Relaxed structures from a DFT study of SiH2(NHtBu)2 adsorbed on bare Co(0001)

They can include metastable forms and reference structures, such as a clean host or a free molecule. Learned potentials proposed many of the starting structures, and made any amorphous part.

A slab (C8Co112H22N2Si, net moment 199.7 μB), relaxed in r2SCAN+rVV10 with the first 56 atoms held:
145
Lattice="13.0347 0 0 -6.5174 11.2884 0 0 0 30" pbc="T T F"
Co 3.724 0.537 5
Co 10.242 0.537 5
Co -0.466 1.344 5
Co 6.052 1.344 5
Co 1.862 2.15 5
Co 8.38 2.15 5
Co 4.19 2.957 5
Co 10.707 2.957 5
Co 0 3.763 5
Co 6.517 3.763 5
Co 2.328 4.569 5
Co 8.845 4.569 5
Co -1.862 5.375 5
Co 4.655 5.375 5
Co 0.466 6.182 5
Co 6.983 6.182 5
Co -3.724 6.988 5
Co 2.793 6.988 5
Co -1.397 7.794 5
Co 5.121 7.794 5
Co 0.931 8.601 5
Co 7.448 8.601 5
Co -3.259 9.407 5
Co 3.259 9.407 5
Co -0.931 10.213 5
Co 5.586 10.213 5
Co -5.121 11.02 5
Co 1.397 11.02 5
Co 5.121 0.269 7.001
Co 11.638 0.269 7.001
Co 0.931 1.075 7.001
Co 7.448 1.075 7.001
Co 3.259 1.881 7.001
Co 9.776 1.881 7.001
Co -0.931 2.688 7.001
Co 5.586 2.688 7.001
Co 1.397 3.494 7.001
Co 7.914 3.494 7.001
Co 3.724 4.3 7.001
Co 10.242 4.3 7.001
Co -0.466 5.107 7.001
Co 6.052 5.107 7.001
Co 1.862 5.913 7.001
Co 8.38 5.913 7.001
Co -2.328 6.719 7.001
Co 4.19 6.719 7.001
Co 0 7.526 7.001
Co 6.517 7.526 7.001
Co -4.19 8.332 7.001
Co 2.328 8.332 7.001
Co -1.862 9.138 7.001
Co 4.655 9.138 7.001
Co 0.466 9.945 7.001
Co 6.983 9.945 7.001
Co -3.724 10.751 7.001
Co 2.793 10.751 7.001
Co 3.729 0.543 9.055
Co 10.247 0.543 9.055
Co 6.059 1.349 9.064
Co -0.464 1.355 9.057
Co 1.871 2.155 9.054
Co 8.383 2.156 9.061
Co 4.196 2.96 9.064
Co 10.709 2.965 9.061
Co 0.007 3.771 9.059
Co 6.522 3.766 9.057
Co 2.332 4.574 9.061
Co 8.848 4.579 9.065
Co -1.856 5.381 9.056
Co 4.659 5.379 9.062
Co 0.474 6.189 9.06
Co 6.991 6.195 9.065
Co -3.727 6.998 9.065
Co 2.8 6.995 9.063
Co -1.388 7.802 9.062
Co 5.132 7.799 9.064
Co 0.939 8.609 9.06
Co 7.448 8.619 9.136
Co -3.255 9.406 9.057
Co 3.269 9.415 9.055
Co -0.926 10.22 9.064
Co 5.61 10.218 9.091
Co -5.13 11.012 9.08
Co 1.401 11.027 9.062
Co 5.13 0.275 10.989
Co 11.632 0.296 10.979
Co 0.938 1.099 10.968
Co 7.451 1.077 10.991
Co 3.259 1.882 10.989
Co 9.771 1.892 10.984
Co -0.928 2.705 10.979
Co 5.585 2.683 10.99
Co 1.401 3.502 10.986
Co 7.913 3.492 10.982
Co 3.721 4.295 10.987
Co 10.246 4.302 10.984
Co -0.454 5.11 10.984
Co 6.043 5.077 10.975
Co 1.863 5.912 10.988
Co 8.382 5.909 10.991
Co -2.297 6.709 10.972
Co 4.174 6.702 10.989
Co 0.012 7.529 10.987
Co 2.323 8.335 10.981
Co -1.836 9.143 10.991
Co 4.643 9.146 10.973
Co 0.474 9.951 10.989
Co -3.712 10.769 10.957
Co 2.794 10.76 10.978
Co 6.475 7.475 11.055
Co -4.119 8.331 11.054
Co 6.968 9.986 11.167
H 6.039 7.461 12.563
H -3.762 8.577 12.566
Si 7.645 8.034 12.895
H 11.771 0.441 13.285
N 7.171 9.704 13.35
H 4.437 9.36 13.359
H -2.864 5.499 13.546
H -5.028 10.271 13.486
H 0.218 0.919 14.129
H 7.223 6.1 14.07
N 7.882 6.869 14.135
C 12.356 0.297 14.204
H -2.538 7.867 14.209
C 4.926 9.272 14.339
H 9.044 4.452 14.415
C 6.189 10.116 14.405
C 9.73 5.296 14.528
H 5.125 8.216 14.533
H 11.748 0.663 15.035
C 8.993 6.534 15.048
H 4.213 9.629 15.085
H -2.502 5.001 15.208
C -3.064 7.701 15.151
H -3.574 8.624 15.438
C 6.853 9.94 15.774
H -5.277 10.551 15.848
H -2.314 7.481 15.912
H 7.122 8.896 15.931
H 7.67 5.415 16.354
C 8.403 6.222 16.426
H 6.172 10.249 16.569
H 7.907 7.098 16.848
H 9.188 5.905 17.116

A slab (C8Co112H22N2Si, net moment 199.6 μB), relaxed in r2SCAN+rVV10 with the first 56 atoms held:
145
Lattice="13.0347 0 0 -6.5174 11.2884 0 0 0 30" pbc="T T F"
Co 3.724 0.537 5
Co 10.242 0.537 5
Co -0.466 1.344 5
Co 6.052 1.344 5
Co 1.862 2.15 5
Co 8.38 2.15 5
Co 4.19 2.957 5
Co 10.707 2.957 5
Co 0 3.763 5
Co 6.517 3.763 5
Co 2.328 4.569 5
Co 8.845 4.569 5
Co -1.862 5.375 5
Co 4.655 5.375 5
Co 0.466 6.182 5
Co 6.983 6.182 5
Co -3.724 6.988 5
Co 2.793 6.988 5
Co -1.397 7.794 5
Co 5.121 7.794 5
Co 0.931 8.601 5
Co 7.448 8.601 5
Co -3.259 9.407 5
Co 3.259 9.407 5
Co -0.931 10.213 5
Co 5.586 10.213 5
Co -5.121 11.02 5
Co 1.397 11.02 5
Co 5.121 0.269 7.001
Co 11.638 0.269 7.001
Co 0.931 1.075 7.001
Co 7.448 1.075 7.001
Co 3.259 1.881 7.001
Co 9.776 1.881 7.001
Co -0.931 2.688 7.001
Co 5.586 2.688 7.001
Co 1.397 3.494 7.001
Co 7.914 3.494 7.001
Co 3.724 4.3 7.001
Co 10.242 4.3 7.001
Co -0.466 5.107 7.001
Co 6.052 5.107 7.001
Co 1.862 5.913 7.001
Co 8.38 5.913 7.001
Co -2.328 6.719 7.001
Co 4.19 6.719 7.001
Co 0 7.526 7.001
Co 6.517 7.526 7.001
Co -4.19 8.332 7.001
Co 2.328 8.332 7.001
Co -1.862 9.138 7.001
Co 4.655 9.138 7.001
Co 0.466 9.945 7.001
Co 6.983 9.945 7.001
Co -3.724 10.751 7.001
Co 2.793 10.751 7.001
Co 3.736 0.538 9.148
Co 10.251 0.549 9.057
Co 6.039 1.339 9.089
Co -0.454 1.351 9.059
Co 1.877 2.151 9.062
Co 8.386 2.161 9.052
Co 4.193 2.961 9.056
Co 10.717 2.966 9.062
Co 0.01 3.771 9.056
Co 6.523 3.765 9.063
Co 2.34 4.574 9.069
Co 8.853 4.576 9.064
Co -1.855 5.381 9.061
Co 4.662 5.38 9.067
Co 0.473 6.186 9.059
Co 6.988 6.183 9.06
Co -3.717 6.994 9.062
Co 2.8 6.993 9.057
Co -1.39 7.802 9.053
Co 5.127 7.798 9.059
Co 0.936 8.607 9.054
Co 7.455 8.605 9.064
Co -3.256 9.42 9.073
Co 3.267 9.413 9.056
Co -0.928 10.236 9.086
Co 5.593 10.22 9.054
Co -5.104 11.026 9.065
Co 1.408 11.027 9.054
Co 11.641 0.279 10.975
Co 0.945 1.095 10.973
Co 7.471 1.093 10.96
Co 9.787 1.891 10.987
Co -0.926 2.694 10.98
Co 5.596 2.717 10.995
Co 1.39 3.511 10.981
Co 7.918 3.496 10.987
Co 3.728 4.323 11.02
Co 10.245 4.305 10.99
Co -0.461 5.115 10.986
Co 6.065 5.124 10.989
Co 1.869 5.918 10.985
Co 8.384 5.909 10.988
Co -2.323 6.713 10.981
Co 4.193 6.724 10.985
Co 0.009 7.526 10.975
Co 6.514 7.524 10.985
Co -4.202 8.311 10.989
Co 2.341 8.328 10.978
Co -1.852 9.121 10.969
Co 4.652 9.139 10.98
Co 0.5 9.943 10.976
Co 6.954 9.937 10.974
Co 2.814 10.757 10.972
Co 3.252 1.925 11.083
Co -3.77 10.699 11.089
Co 5.174 0.245 11.152
H 4.152 2.956 12.068
H -3.752 10.27 12.626
Si 3.227 0.587 12.931
H 0.654 9.977 13.191
N 4.967 0.397 13.328
H -6.306 11.113 13.283
H 5.413 1.308 13.419
H -1.597 8.942 13.435
H 0.325 2.356 13.472
H 7.55 0.249 13.949
C 0.512 10.587 14.096
N 2.466 0.927 14.432
C -1.682 9.449 14.405
C -0.969 10.792 14.387
C -6.199 11.036 14.372
C 0.377 2.248 14.561
H -5.69 10.096 14.598
H -2.74 9.554 14.652
H 5.827 11.001 14.789
C 1.079 0.941 14.934
H 0.995 10.048 14.914
H 3.045 1.54 14.997
H -0.643 2.274 14.952
H 0.924 3.109 14.954
H -1.217 8.8 15.15
H 5.856 1.183 15.738
C 5.409 0.185 15.755
H 4.363 0.266 16.046
C 1.156 0.816 16.458
H -0.589 10.889 16.517
H -4.874 11.17 16.743
H 0.156 0.836 16.894
H 1.724 1.649 16.885

A slab (C8Co112H22N2Si, net moment 199.6 μB), relaxed in r2SCAN+rVV10 with the first 56 atoms held:
145
Lattice="13.0347 0 0 -6.5174 11.2884 0 0 0 30" pbc="T T F"
Co 3.724 0.537 5
Co 10.242 0.537 5
Co -0.466 1.344 5
Co 6.052 1.344 5
Co 1.862 2.15 5
Co 8.38 2.15 5
Co 4.19 2.957 5
Co 10.707 2.957 5
Co 0 3.763 5
Co 6.517 3.763 5
Co 2.328 4.569 5
Co 8.845 4.569 5
Co -1.862 5.375 5
Co 4.655 5.375 5
Co 0.466 6.182 5
Co 6.983 6.182 5
Co -3.724 6.988 5
Co 2.793 6.988 5
Co -1.397 7.794 5
Co 5.121 7.794 5
Co 0.931 8.601 5
Co 7.448 8.601 5
Co -3.259 9.407 5
Co 3.259 9.407 5
Co -0.931 10.213 5
Co 5.586 10.213 5
Co -5.121 11.02 5
Co 1.397 11.02 5
Co 5.121 0.269 7.001
Co 11.638 0.269 7.001
Co 0.931 1.075 7.001
Co 7.448 1.075 7.001
Co 3.259 1.881 7.001
Co 9.776 1.881 7.001
Co -0.931 2.688 7.001
Co 5.586 2.688 7.001
Co 1.397 3.494 7.001
Co 7.914 3.494 7.001
Co 3.724 4.3 7.001
Co 10.242 4.3 7.001
Co -0.466 5.107 7.001
Co 6.052 5.107 7.001
Co 1.862 5.913 7.001
Co 8.38 5.913 7.001
Co -2.328 6.719 7.001
Co 4.19 6.719 7.001
Co 0 7.526 7.001
Co 6.517 7.526 7.001
Co -4.19 8.332 7.001
Co 2.328 8.332 7.001
Co -1.862 9.138 7.001
Co 4.655 9.138 7.001
Co 0.466 9.945 7.001
Co 6.983 9.945 7.001
Co -3.724 10.751 7.001
Co 2.793 10.751 7.001
Co 0.474 6.187 9.048
Co 3.732 0.546 9.059
Co 10.249 0.542 9.058
Co 6.057 1.349 9.061
Co -0.461 1.356 9.067
Co 1.869 2.16 9.055
Co 8.385 2.154 9.061
Co 4.197 2.966 9.058
Co 10.715 2.969 9.064
Co -0.002 3.774 9.063
Co 6.523 3.771 9.06
Co 2.334 4.581 9.066
Co 8.855 4.575 9.063
Co -1.862 5.389 9.141
Co 4.662 5.385 9.059
Co 6.992 6.191 9.054
Co -3.698 6.993 9.089
Co 2.801 6.996 9.066
Co -1.398 7.78 9.092
Co 5.127 7.804 9.062
Co 0.936 8.606 9.062
Co 7.456 8.608 9.056
Co -3.254 9.418 9.056
Co 3.266 9.412 9.062
Co -0.922 10.218 9.053
Co 5.593 10.222 9.062
Co -5.117 11.031 9.061
Co 1.404 11.023 9.063
Co 5.127 0.276 10.986
Co 11.643 0.274 10.985
Co 0.936 1.081 10.984
Co 7.447 1.071 10.986
Co 3.269 1.887 10.983
Co 9.771 1.852 10.975
Co -0.918 2.704 10.991
Co 5.586 2.687 10.985
Co 1.419 3.489 10.978
Co 7.893 3.478 10.983
Co 3.731 4.306 10.983
Co 6.046 5.111 10.979
Co 1.89 5.921 11.013
Co 8.363 5.923 10.969
Co 4.199 6.727 10.987
Co 0.029 7.542 10.991
Co 6.52 7.538 10.978
Co 2.348 8.347 10.989
Co -4.191 8.361 10.98
Co 4.664 9.145 10.989
Co -1.847 9.157 10.966
Co 0.469 9.945 10.987
Co 6.982 9.958 10.985
Co 2.794 10.75 10.989
Co -3.719 10.77 10.977
Co 10.189 4.245 11.055
Co -0.414 5.106 11.065
Co -2.348 6.756 11.169
H 0.462 6.144 12.043
H 9.783 4.203 12.598
Si -1.702 4.803 12.903
H -4.058 8.497 13.266
H 8.181 6.124 13.372
N -2.131 6.483 13.355
H 1.001 2.611 13.508
H -1.291 7.048 13.474
H 11.135 2.871 14.13
H 1.026 5.042 14.064
H -2.572 8.996 14.092
N -1.389 3.743 14.227
C -3.467 8.373 14.184
C 8.665 6.058 14.356
C -3.111 6.909 14.412
H 0.048 1.469 14.462
C 0.644 2.385 14.519
H 8.87 5.007 14.571
H -4.072 8.753 15.01
C -0.187 3.548 15.066
C 0.66 4.816 15.068
H 7.947 6.425 15.091
H 1.514 2.192 15.151
H 0.096 5.672 15.441
H 1.529 4.676 15.713
C -2.454 6.762 15.786
H -1.556 7.381 15.855
H -2.183 5.722 15.965
H -1.278 2.323 16.486
C -0.644 3.212 16.489
H -3.144 7.082 16.569
H -1.213 4.035 16.922
H 0.218 3.012 17.129

The free adsorbate (C8H22N2Si), relaxed in r2SCAN+rVV10:
33
C8H22N2Si
Si -0.074 -0.295 -1.668
H -1.245 -0.825 -2.41
H 1.094 -0.138 -2.577
C -1.666 3.285 -0.65
C -1.357 1.848 -0.231
C -2.621 1 -0.344
C -0.862 1.83 1.221
N -0.332 1.311 -1.135
H -2.419 3.729 0.004
H -0.766 3.903 -0.592
H -2.032 3.311 -1.677
H -2.429 -0.032 -0.041
H -3.399 1.4 0.309
H -2.995 0.996 -1.369
H -1.606 2.259 1.897
H 0.059 2.409 1.318
H -0.659 0.805 1.533
H 0.43 1.957 -1.277
C 2.169 -2.9 -0.318
C 1.337 -1.802 0.355
C 2.188 -0.544 0.509
C 0.875 -2.279 1.733
N 0.154 -1.497 -0.46
H 1.573 -3.806 -0.445
H 2.501 -2.571 -1.305
H 3.049 -3.153 0.278
H 2.543 -0.186 -0.46
H 1.621 0.256 0.986
H 3.064 -0.762 1.123
H 0.242 -3.166 1.638
H 0.296 -1.5 2.231
H 1.727 -2.54 2.364
H -0.46 -2.297 -0.538

A slab (C8Co112H22N2Si, net moment 185 μB), relaxed in rev-vdW-DF2 with the first 56 atoms held:
145
Lattice="13.0856 0 0 -6.5428 11.3324 0 0 0 30.117" pbc="T T F"
Co 3.738 0.539 5.019
Co 10.282 0.539 5.019
Co -0.468 1.349 5.019
Co 6.076 1.349 5.019
Co 1.869 2.158 5.019
Co 8.413 2.158 5.019
Co 4.206 2.969 5.019
Co 10.749 2.969 5.019
Co 0 3.778 5.019
Co 6.542 3.778 5.019
Co 2.337 4.587 5.019
Co 8.879 4.587 5.019
Co -1.869 5.396 5.019
Co 4.673 5.396 5.019
Co 0.468 6.206 5.019
Co 7.01 6.206 5.019
Co -3.739 7.015 5.019
Co 2.804 7.015 5.019
Co -1.402 7.824 5.019
Co 5.141 7.824 5.019
Co 0.935 8.634 5.019
Co 7.477 8.634 5.019
Co -3.272 9.444 5.019
Co 3.272 9.444 5.019
Co -0.935 10.253 5.019
Co 5.608 10.253 5.019
Co -5.141 11.063 5.019
Co 1.402 11.063 5.019
Co 5.141 0.27 7.028
Co 11.683 0.27 7.028
Co 0.935 1.079 7.028
Co 7.477 1.079 7.028
Co 3.272 1.888 7.028
Co 9.814 1.888 7.028
Co -0.935 2.698 7.028
Co 5.608 2.698 7.028
Co 1.402 3.508 7.028
Co 7.945 3.508 7.028
Co 3.738 4.317 7.028
Co 10.282 4.317 7.028
Co -0.468 5.127 7.028
Co 6.076 5.127 7.028
Co 1.869 5.936 7.028
Co 8.413 5.936 7.028
Co -2.337 6.745 7.028
Co 4.206 6.745 7.028
Co 0 7.555 7.028
Co 6.542 7.555 7.028
Co -4.206 8.364 7.028
Co 2.337 8.364 7.028
Co -1.869 9.174 7.028
Co 4.673 9.174 7.028
Co 0.468 9.984 7.028
Co 7.01 9.984 7.028
Co -3.739 10.793 7.028
Co 2.804 10.793 7.028
Co 3.742 0.543 9.071
Co 10.287 0.539 9.07
Co 6.079 1.348 9.074
Co -0.462 1.35 9.068
Co 1.876 2.158 9.069
Co 8.417 2.161 9.074
Co 4.211 2.968 9.074
Co 10.752 2.97 9.072
Co 0.006 3.779 9.072
Co 6.548 3.777 9.073
Co 2.341 4.587 9.073
Co 8.883 4.59 9.077
Co -1.863 5.398 9.069
Co 4.678 5.395 9.069
Co 0.474 6.207 9.072
Co 7.019 6.21 9.07
Co -3.74 7.018 9.062
Co 2.811 7.015 9.075
Co -1.394 7.827 9.068
Co 5.148 7.827 9.065
Co 0.941 8.636 9.073
Co 7.477 8.642 9.125
Co -3.268 9.445 9.055
Co 3.277 9.447 9.068
Co -0.928 10.254 9.073
Co 5.631 10.25 9.092
Co -5.146 11.046 9.095
Co 1.405 11.064 9.073
Co 5.156 0.278 11.018
Co 11.676 0.293 11.006
Co 0.949 1.098 10.998
Co 7.484 1.083 11.021
Co 3.275 1.89 11.018
Co 9.812 1.897 11.016
Co -0.929 2.708 11.008
Co 5.611 2.693 11.022
Co 1.408 3.512 11.019
Co 7.948 3.507 11.018
Co 3.739 4.314 11.017
Co 10.289 4.315 11.013
Co -0.457 5.126 11.017
Co 6.072 5.096 11.006
Co 1.866 5.933 11.02
Co 8.427 5.935 11.013
Co -2.317 6.738 11.002
Co 4.188 6.733 11.011
Co 0.004 7.557 11.013
Co 2.328 8.364 11.014
Co -1.843 9.177 11.025
Co 4.644 9.177 10.997
Co 0.474 9.986 11.017
Co -3.71 10.81 11.01
Co 2.801 10.802 11.01
Co 6.492 7.501 11.061
Co -4.153 8.354 11.07
Co 6.985 10.018 11.163
H -3.283 9.385 12.034
H 6.058 7.428 12.575
Si 7.651 8.059 12.89
H 11.833 0.448 13.264
N 7.204 9.752 13.347
H 4.471 9.392 13.372
H -2.782 5.779 13.545
H -5.034 10.323 13.461
H 0.226 0.944 14.132
H 7.413 6.111 14.113
H -2.696 8.235 14.068
C 12.411 0.312 14.199
N 7.934 6.987 14.226
C 4.962 9.319 14.361
C 6.225 10.174 14.415
H 9.312 4.671 14.527
C -3.152 5.581 14.566
H 5.17 8.259 14.569
H 11.784 0.683 15.025
C 9.124 6.778 15.088
C -3.078 8.028 15.08
H 4.24 9.682 15.107
H -2.283 5.38 15.212
H -3.621 8.912 15.443
H -2.21 7.872 15.736
C 6.892 10.02 15.79
H -5.279 10.631 15.854
H 7.151 8.97 15.975
H 7.981 5.593 16.518
C 8.642 6.473 16.515
H 6.207 10.357 16.582
H 8.086 7.321 16.938
H -3.587 6.258 17.172

A slab (C8Co112H22N2Si, net moment 187.6 μB), relaxed in vdW-DF2 with the first 56 atoms held:
145
Lattice="13.4975 0 0 -6.7487 11.6892 0 0 0 31.065" pbc="T T F"
Co 3.856 0.556 5.177
Co 10.606 0.556 5.177
Co -0.483 1.392 5.177
Co 6.267 1.392 5.177
Co 1.928 2.226 5.177
Co 8.678 2.226 5.177
Co 4.339 3.062 5.177
Co 11.087 3.062 5.177
Co 0 3.897 5.177
Co 6.748 3.897 5.177
Co 2.411 4.731 5.177
Co 9.159 4.731 5.177
Co -1.928 5.566 5.177
Co 4.82 5.566 5.177
Co 0.482 6.402 5.177
Co 7.231 6.402 5.177
Co -3.856 7.236 5.177
Co 2.892 7.236 5.177
Co -1.447 8.071 5.177
Co 5.303 8.071 5.177
Co 0.964 8.906 5.177
Co 7.712 8.906 5.177
Co -3.375 9.741 5.177
Co 3.375 9.741 5.177
Co -0.964 10.576 5.177
Co 5.784 10.576 5.177
Co -5.303 11.411 5.177
Co 1.447 11.411 5.177
Co 5.303 0.279 7.249
Co 12.051 0.279 7.249
Co 0.964 1.113 7.249
Co 7.712 1.113 7.249
Co 3.375 1.948 7.249
Co 10.123 1.948 7.249
Co -0.964 2.783 7.249
Co 5.784 2.783 7.249
Co 1.447 3.618 7.249
Co 8.195 3.618 7.249
Co 3.856 4.453 7.249
Co 10.606 4.453 7.249
Co -0.483 5.288 7.249
Co 6.267 5.288 7.249
Co 1.928 6.123 7.249
Co 8.677 6.123 7.249
Co -2.411 6.957 7.249
Co 4.339 6.957 7.249
Co 0 7.793 7.249
Co 6.748 7.793 7.249
Co -4.339 8.628 7.249
Co 2.411 8.628 7.249
Co -1.928 9.462 7.249
Co 4.82 9.462 7.249
Co 0.483 10.298 7.249
Co 7.231 10.298 7.249
Co -3.856 11.133 7.249
Co 2.892 11.133 7.249
Co 3.865 0.558 9.352
Co 10.612 0.556 9.353
Co -0.474 1.396 9.352
Co 6.275 1.392 9.363
Co 1.941 2.227 9.354
Co 8.685 2.227 9.361
Co 4.349 3.061 9.363
Co 11.094 3.061 9.359
Co 0.011 3.898 9.359
Co 6.759 3.897 9.356
Co 2.419 4.732 9.362
Co 9.166 4.734 9.354
Co -1.919 5.567 9.352
Co 4.828 5.564 9.356
Co 0.494 6.403 9.361
Co 7.238 6.418 9.368
Co 2.904 7.239 9.359
Co -3.857 7.251 9.366
Co -1.433 8.073 9.354
Co 5.33 8.07 9.37
Co 0.974 8.909 9.362
Co 7.718 8.913 9.447
Co -3.378 9.73 9.362
Co 3.384 9.743 9.352
Co -0.958 10.577 9.361
Co 5.815 10.572 9.38
Co -5.31 11.394 9.379
Co 1.452 11.412 9.361
Co 12.041 0.306 11.337
Co 0.978 1.145 11.338
Co 6.262 5.253 11.342
Co 8.695 6.091 11.338
Co -2.367 6.94 11.334
Co 4.322 6.944 11.348
Co -1.893 9.471 11.348
Co 4.793 9.47 11.33
Co -3.826 11.162 11.324
Co 5.317 0.284 11.362
Co 7.72 1.115 11.364
Co 3.384 1.956 11.363
Co 10.123 1.954 11.36
Co -0.954 2.793 11.353
Co 5.792 2.776 11.365
Co 1.457 3.626 11.363
Co 8.201 3.61 11.356
Co 10.62 4.446 11.35
Co 3.859 4.451 11.361
Co -0.465 5.284 11.36
Co 1.929 6.123 11.364
Co 0.014 7.795 11.36
Co 2.408 8.628 11.358
Co 0.496 10.304 11.365
Co 2.893 11.141 11.354
Co 6.718 7.739 11.468
Co -4.261 8.619 11.458
Co 7.21 10.361 11.513
H -3.978 8.798 13.034
H 6.398 7.752 13.056
Si 7.936 8.327 13.386
H 12.365 0.418 13.862
N 7.468 10.012 13.862
H 4.705 9.71 13.976
H -5.19 10.587 13.954
H -2.969 5.734 14.082
H 7.518 6.397 14.624
N 8.205 7.146 14.636
H 0.346 0.856 14.729
H -2.657 8.165 14.722
C 12.932 0.252 14.782
H 9.378 4.707 14.948
C 5.216 9.613 14.938
C 6.513 10.445 14.972
C 10.073 5.545 15.057
H 5.405 8.554 15.124
H 12.329 0.616 15.618
C 9.334 6.809 15.569
C -3.163 7.982 15.672
H 4.534 9.976 15.712
H -2.635 5.248 15.753
H -3.655 8.904 15.99
C 7.216 10.259 16.342
H -2.397 7.738 16.412
H -5.347 10.829 16.38
H 7.441 9.209 16.523
H 7.996 5.7 16.898
C 8.73 6.508 16.965
H 6.571 10.618 17.148
H 8.231 7.387 17.377
H 9.512 6.197 17.662

The free adsorbate (C8H22N2Si), relaxed in rev-vdW-DF2:
33
C8H22N2Si
Si -0.832 -1.025 -1.082
H -0.425 -2.408 -1.461
H -2.039 -0.589 -1.851
C -1.756 -1.763 2.813
C -0.711 -1.272 1.803
C 0.317 -2.378 1.552
C 0.003 -0.029 2.364
N -1.402 -0.952 0.542
H -1.289 -2.003 3.779
H -2.517 -0.986 2.991
H -2.264 -2.66 2.433
H 1.089 -2.049 0.839
H 0.822 -2.642 2.493
H -0.167 -3.28 1.15
H 0.492 -0.251 3.326
H -0.715 0.789 2.527
H 0.769 0.319 1.657
H -2.249 -0.405 0.691
C 0.676 1.629 -3.202
C 0.768 1.324 -1.698
C -0.321 2.105 -0.954
C 2.148 1.743 -1.171
N 0.591 -0.12 -1.464
H 1.447 1.071 -3.756
H -0.307 1.331 -3.594
H 0.822 2.702 -3.405
H -1.324 1.838 -1.321
H -0.282 1.908 0.126
H -0.183 3.184 -1.117
H 2.944 1.174 -1.676
H 2.223 1.548 -0.091
H 2.333 2.813 -1.348
H 1.338 -0.666 -1.895

The free adsorbate (C8H22N2Si), relaxed in vdW-DF2:
33
C8H22N2Si
Si -0.841 -1.045 -1.104
H -0.428 -2.415 -1.484
H -2.04 -0.615 -1.865
C -1.772 -1.772 2.836
C -0.712 -1.291 1.816
C 0.326 -2.412 1.585
C 0.004 -0.029 2.37
N -1.409 -0.984 0.533
H -1.312 -1.994 3.801
H -2.53 -0.998 2.995
H -2.273 -2.67 2.47
H 1.099 -2.097 0.88
H 0.818 -2.663 2.528
H -0.153 -3.312 1.195
H 0.479 -0.238 3.333
H -0.712 0.785 2.514
H 0.771 0.31 1.672
H -2.258 -0.45 0.683
C 0.675 1.655 -3.229
C 0.769 1.344 -1.711
C -0.319 2.14 -0.956
C 2.166 1.751 -1.183
N 0.583 -0.119 -1.481
H 1.435 1.095 -3.781
H -0.306 1.369 -3.616
H 0.827 2.721 -3.426
H -1.32 1.885 -1.313
H -0.275 1.947 0.117
H -0.173 3.21 -1.119
H 2.949 1.179 -1.688
H 2.241 1.556 -0.111
H 2.358 2.813 -1.359
H 1.334 -0.655 -1.904
